Relaxed structures from a DFT study of cleavage through a sheet of Si on Ru sites in the (0001) plane of Ru (P63/mmc); 3.95 Si per nm² or 1 per 4 primitive cells of the plane, neutral cell, cut between atomic planes 2.13 Å apart

They can include metastable forms, forms that only their symmetry keeps from distorting, and reference structures, such as a clean host or a free molecule. Many lattices were held, and may come from another functional. Learned potentials proposed many of the starting structures, and made any amorphous part.

A slab (31 Ru and 1 Si atoms), relaxed in r2SCAN with the first 8 atoms held:
32
Lattice="5.4084 0 0 2.7042 4.6838 0 0 0 27.4" pbc="T T F"
Ru 1.353 0.78 12.641
Ru 4.057 0.78 12.641
Ru 2.705 3.122 12.641
Ru 5.41 3.122 12.641
Ru 2.705 1.561 14.771
Ru 5.41 1.561 14.771
Ru 4.057 3.903 14.771
Ru 6.762 3.903 14.771
Ru 2.702 1.563 6.335
Ru 5.413 1.562 6.335
Ru 4.057 3.903 6.342
Ru 6.762 3.899 6.335
Ru 1.353 0.78 8.375
Ru 4.057 0.78 8.387
Ru 2.705 3.122 8.375
Ru 5.41 3.122 8.375
Ru 2.704 1.562 10.514
Ru 5.411 1.562 10.514
Ru 4.057 3.903 10.515
Ru 6.762 3.901 10.514
Ru 1.354 0.771 16.882
Ru 4.057 0.78 16.888
Ru 2.713 3.128 16.882
Ru 5.401 3.126 16.882
Ru 2.717 1.556 19.013
Ru 5.399 1.553 19.013
Ru 4.057 3.903 19.025
Ru 6.76 3.915 19.013
Ru 1.366 0.791 21.077
Si 4.057 0.78 21.094
Ru 2.69 3.128 21.077
Ru 5.412 3.106 21.077

A periodic cell of the crystal with a sheet of the guest (Ru31Si), relaxed in r2SCAN:
{"group": "P-6m2", "cell": {"a": 5.408, "c": 16.973}, "sites": [["Ru", "1d", "1/3", "2/3", 0.5], ["Ru", "2g", 0, 0, 0.1249], ["Ru", "2g", 0, 0, 0.3743], ["Ru", "2h", "1/3", "2/3", 0.2492], ["Ru", "3j", 0.3268, 0.1634, 0], ["Ru", "3k", 0.3328, 0.1664, 0.5], ["Ru", "6n", 0.0005, 0.5003, 0.3751], ["Ru", "6n", 0.0018, 0.5009, 0.1252], ["Ru", "6n", 0.3318, 0.1659, 0.2503], ["Si", "1c", "1/3", "2/3", 0]]}
